Relaxed crystal structures

TbCu4Cd (F-43m), relaxed in r2SCAN:
{"group": "F-43m", "cell": {"a": 7.153}, "sites": [["Tb", "4a", 0, 0, 0], ["Cu", "16e", 0.624, 0.624, 0.624], ["Cd", "4c", 0.25, 0.25, 0.25]]}

ThCu4Cd (F-43m), relaxed in r2SCAN:
{"group": "F-43m", "cell": {"a": 7.296}, "sites": [["Th", "4a", 0, 0, 0], ["Cu", "16e", 0.6232, 0.6232, 0.6232], ["Cd", "4c", 0.25, 0.25, 0.25]]}

ZrCu4Al (F-43m), relaxed in r2SCAN:
{"group": "F-43m", "cell": {"a": 6.913}, "sites": [["Zr", "4a", 0, 0, 0], ["Cu", "16e", 0.6248, 0.6248, 0.6248], ["Al", "4c", 0.25, 0.25, 0.25]]}

ZrCu4Zn (F-43m), relaxed in r2SCAN:
{"group": "F-43m", "cell": {"a": 6.878}, "sites": [["Zr", "4a", 0, 0, 0], ["Cu", "16e", 0.6245, 0.6245, 0.6245], ["Zn", "4c", 0.25, 0.25, 0.25]]}

ThCu4Zn (F-43m), relaxed in r2SCAN:
{"group": "F-43m", "cell": {"a": 7.174}, "sites": [["Th", "4a", 0, 0, 0], ["Cu", "16e", 0.6229, 0.6229, 0.6229], ["Zn", "4c", 0.25, 0.25, 0.25]]}

LiThCu4 (F-43m), relaxed in r2SCAN:
{"group": "F-43m", "cell": {"a": 7.202}, "sites": [["Th", "4a", 0, 0, 0], ["Cu", "16e", 0.6223, 0.6223, 0.6223], ["Li", "4c", 0.25, 0.25, 0.25]]}

ThScCu4 (F-43m), relaxed in r2SCAN:
{"group": "F-43m", "cell": {"a": 7.322}, "sites": [["Th", "4a", 0, 0, 0], ["Cu", "16e", 0.6233, 0.6233, 0.6233], ["Sc", "4c", 0.25, 0.25, 0.25]]}

LiHfCu4 (F-43m), relaxed in r2SCAN:
{"group": "F-43m", "cell": {"a": 6.881}, "sites": [["Hf", "4a", 0, 0, 0], ["Cu", "16e", 0.6242, 0.6242, 0.6242], ["Li", "4c", 0.25, 0.25, 0.25]]}

ThMnCu4 (F-43m), relaxed in r2SCAN:
{"group": "F-43m", "cell": {"a": 7.197}, "sites": [["Th", "4a", 0, 0, 0], ["Cu", "16e", 0.6228, 0.6228, 0.6228], ["Mn", "4c", 0.25, 0.25, 0.25]]}

CeCu4Cd (F-43m), relaxed in r2SCAN:
{"group": "F-43m", "cell": {"a": 7.255}, "sites": [["Ce", "4a", 0, 0, 0], ["Cu", "16e", 0.6233, 0.6233, 0.6233], ["Cd", "4c", 0.25, 0.25, 0.25]]}

LiThCu4 (Cmmm), relaxed in r2SCAN:
{"group": "Cmmm", "cell": {"a": 5.103, "b": 8.796, "c": 4.149}, "sites": [["Th", "2a", 0, 0, 0], ["Cu", "4i", 0, 0.3313, 0], ["Cu", "4f", 0.25, 0.25, 0.5], ["Li", "2c", 0.5, 0, 0.5]]}

LiThCu4 (P63mc), relaxed in r2SCAN:
{"group": "P6_3mc", "cell": {"a": 5.075, "c": 8.37}, "sites": [["Th", "2b", "1/3", "2/3", 0.063], ["Li", "2b", "1/3", "2/3", 0.4377], ["Cu", "2a", 0, 0, -0.0102], ["Cu", "6c", 0.8343, 0.1657, 0.2506]]}

ThCu4Zn (P63mc), relaxed in r2SCAN:
{"group": "P6_3mc", "cell": {"a": 5.017, "c": 8.495}, "sites": [["Th", "2b", "1/3", "2/3", 0.063], ["Zn", "2b", "1/3", "2/3", 0.4249], ["Cu", "2a", 0, 0, -0.0075], ["Cu", "6c", 0.834, 0.166, 0.252]]}
